Relaxed structures from a DFT study of the aqueous cleavage of the Si-O bond of Si(OSiH3)2(OH)-OSiH3 (a cluster model of SiO2) by HF2⁻ with NH4⁺; 3 further explicit waters, its parts already together

They can include metastable forms and fragments. Learned potentials proposed many of the starting structures.

The reactants' complex (2 F, 21 H, 1 N, 7 O and 4 Si atoms, singlet), relaxed in B3LYP-D4 in a continuum of water:
35
pbc="F F F"
O -1.821 0.688 -0.558
Si -0.599 1.071 0.439
O 0.815 1.079 -0.351
Si 1.976 1.869 -1.215
O -0.872 2.516 1.127
Si -0.433 3.622 2.27
O -0.481 -0.068 1.59
Si -1.069 -0.739 2.977
F -0.151 -1.448 -3.212
F 1.961 -1.335 -2.316
N 1.863 -1.792 0.407
O -1.838 -2.11 -1.197
O -0.293 -3.551 0.508
O -1.427 0.878 -3.152
H -1.7 0.845 -1.544
H 3.27 1.191 -0.985
H 1.631 1.854 -2.655
H 2.057 3.274 -0.743
H 0.169 4.796 1.596
H 0.55 3.019 3.202
H -1.645 4.034 3.013
H -0.012 -1.608 3.539
H -2.276 -1.542 2.67
H -1.413 0.335 3.939
H 0.973 -1.384 -2.741
H 1.641 -0.921 0.9
H 2.741 -2.177 0.769
H 1.955 -1.597 -0.613
H 1.081 -2.478 0.552
H -1.979 -1.212 -0.837
H -1.235 -1.953 -1.959
H -0.926 -3.045 -0.068
H -0.779 -3.751 1.321
H -0.826 1.594 -3.411
H -0.905 0.045 -3.264

The products' complex (2 F, 21 H, 1 N, 7 O and 4 Si atoms, singlet), relaxed in B3LYP-D4 in a continuum of water:
35
pbc="F F F"
O 0.442 -1.313 1.545
Si -0.246 -1.985 0.253
O 0.848 -2.539 -0.789
Si 1.358 -3.452 -2.064
O -1.304 -1.007 -0.461
Si -2.192 -0.436 -1.726
O 1.286 1.126 -1.026
Si 1.673 0.607 -2.54
F 2.29 0.288 1.151
F -1.086 -3.24 0.813
N 0.923 2.244 2.418
O -2.658 1.674 1.363
O -1.089 0.307 3.172
O -0.539 2.911 0.059
H 0.231 1.72 2.982
H 1.527 -4.854 -1.614
H 2.654 -2.907 -2.524
H 0.36 -3.394 -3.157
H -2.153 -1.409 -2.842
H -1.638 0.861 -2.169
H -3.586 -0.253 -1.26
H 3.088 0.163 -2.6
H 1.455 1.74 -3.471
H 0.806 -0.519 -2.969
H 1.237 -0.677 1.409
H 1.407 2.94 2.992
H 1.746 0.773 -0.202
H 1.597 1.55 2.011
H 0.418 2.696 1.624
H -2.185 1.117 2.025
H -3.339 1.1 0.984
H -0.58 -0.382 2.684
H -1.431 -0.124 3.97
H 0.01 2.255 -0.425
H -1.33 2.421 0.38

An intermediate (2 F, 21 H, 1 N, 7 O and 4 Si atoms, singlet), relaxed in B3LYP-D4 in a continuum of water:
35
pbc="F F F"
O -0.637 1.256 0.481
Si 0.06 0.439 -0.81
O -0.032 0.981 -2.39
Si 0.905 1.923 -3.358
O 0.961 -0.928 -0.426
Si 0.719 -2.542 -0.66
O -1.41 -0.502 -1.063
Si -2.299 -0.571 -2.447
F 1.515 1.382 -0.603
F 0.377 -1.131 3.651
N 2.275 0.028 1.985
O -2.793 -1.769 0.934
O 1.153 2.692 2.085
O -1.501 -0.146 2.601
H -0.025 1.878 0.933
H 2.269 1.362 -3.517
H 1.003 3.313 -2.848
H 0.247 1.953 -4.688
H 2.02 -3.204 -0.396
H -0.288 -3.094 0.277
H 0.305 -2.83 -2.054
H -1.548 -1.12 -3.602
H -3.425 -1.501 -2.165
H -2.885 0.74 -2.824
H -0.486 -0.695 3.171
H 2.019 1.034 2.028
H 1.71 -0.485 2.691
H 2.04 -0.34 1.046
H 3.275 -0.09 2.173
H -2.503 -2.694 0.954
H -2.276 -1.355 0.197
H 0.819 2.996 2.944
H 1.643 3.447 1.723
H -1.176 0.417 1.844
H -2.037 -0.845 2.132

An intermediate (2 F, 21 H, 1 N, 7 O and 4 Si atoms, singlet), relaxed in B3LYP-D4 in a continuum of water:
35
pbc="F F F"
O 0.291 -0.202 1.614
Si -0.846 0.064 0.449
O -0.64 -0.644 -1.024
Si -0.638 -0.249 -2.619
O -2.091 1.126 0.677
Si -3.649 1.085 1.213
O 0.114 1.599 -0.182
Si -0.463 3.176 -0.12
F -1.767 -1.267 1.016
F 2.396 1.278 -0.753
N 1.656 -2.579 0.767
O 2.993 -1.242 -1.314
O 2.582 1.25 1.899
O -0.896 -3.763 0.187
H 1.051 0.422 1.724
H -1.619 0.832 -2.885
H -1.019 -1.46 -3.381
H 0.705 0.196 -3.058
H -3.712 0.62 2.619
H -4.475 0.196 0.36
H -4.166 2.47 1.128
H -1.631 3.352 -1.006
H 0.662 4 -0.623
H -0.777 3.577 1.268
H -1.322 -2.915 0.428
H 1.269 -1.783 1.309
H 2.294 -3.132 1.347
H 0.85 -3.163 0.462
H 2.164 -2.183 -0.059
H 2.684 -1.431 -2.212
H 2.762 -0.292 -1.155
H 2.489 2.156 2.231
H 2.694 1.345 0.923
H -1.107 -3.887 -0.751
H 1.161 1.45 -0.481
